Relaxed structures from a DFT study of gaseous Rh(MeCp)(C4H6); name: (butadiene)(methylcyclopentadienyl)rhodium

They can include metastable forms and fragments. An ion may have rearranged or come apart. Learned potentials proposed many of the starting structures.

The neutral form of Rh(MeCp)(C4H6) (10 C, 13 H and 1 Rh atoms, singlet), relaxed in ωB97X-D3(BJ):
24
pbc="F F F"
Rh 0.044 0.483 -0.145
C -0.509 -0.402 1.862
C 0.26 -1.329 1.08
C -0.177 -2.706 0.669
C 1.555 -0.754 0.863
C 1.547 0.55 1.45
C 0.283 0.755 2.09
H -1.529 -0.566 2.208
H 0.341 -3.025 -0.247
H -1.26 -2.736 0.478
H 0.047 -3.437 1.463
H 2.39 -1.231 0.35
H 2.379 1.254 1.446
H -0.017 1.644 2.644
C -0.811 -0.245 -1.933
C -1.526 0.902 -1.458
C -0.751 2.084 -1.232
C 0.651 1.987 -1.507
H -0.105 -0.154 -2.765
H -1.336 -1.206 -1.898
H -2.566 0.856 -1.122
H -1.197 2.942 -0.721
H 1.004 1.537 -2.439
H 1.286 2.798 -1.135

The cation of Rh(MeCp)(C4H6) (10 C, 13 H and 1 Rh atoms, charge +1, doublet), relaxed in ωB97X-D3(BJ):
24
pbc="F F F"
Rh 0.064 0.638 -0.021
C -0.182 -0.272 1.938
C 0.251 -1.304 1.028
C -0.49 -2.561 0.699
C 1.533 -0.91 0.534
C 1.888 0.345 1.135
C 0.853 0.706 2.05
H -1.119 -0.277 2.496
H -0.22 -2.936 -0.299
H -1.577 -2.407 0.744
H -0.232 -3.342 1.432
H 2.134 -1.467 -0.186
H 2.812 0.896 0.965
H 0.827 1.603 2.67
C 0.637 1.948 -1.674
C 0.029 0.789 -2.173
C -1.262 0.348 -1.696
C -1.96 1.06 -0.711
H 0.054 2.825 -1.369
H 1.682 2.143 -1.923
H 0.609 0.086 -2.779
H -1.581 -0.663 -1.967
H -1.913 2.153 -0.643
H -2.836 0.6 -0.249

The anion of Rh(MeCp)(C4H6) (10 C, 13 H and 1 Rh atoms, charge -1, doublet), relaxed in ωB97X-D3(BJ):
24
pbc="F F F"
Rh 0.773 -0.906 0.011
C -1.284 -1.945 0.098
C -1.445 -0.617 0.603
C -2.324 0.456 0.025
C -0.647 -0.501 1.78
C 0.017 -1.752 2.005
C -0.378 -2.64 0.961
H -1.789 -2.357 -0.777
H -1.816 1.433 0.051
H -2.56 0.237 -1.029
H -3.28 0.546 0.575
H -0.558 0.395 2.396
H 0.681 -1.989 2.837
H -0.056 -3.677 0.849
C 2.461 0.268 -0.196
C 1.632 0.388 -1.382
C 0.77 1.535 -1.687
C 0.639 2.7 -1.017
H 2.545 1.117 0.497
H 3.41 -0.279 -0.302
H 1.945 -0.173 -2.275
H 0.129 1.395 -2.571
H -0.094 3.452 -1.33
H 1.231 2.916 -0.122
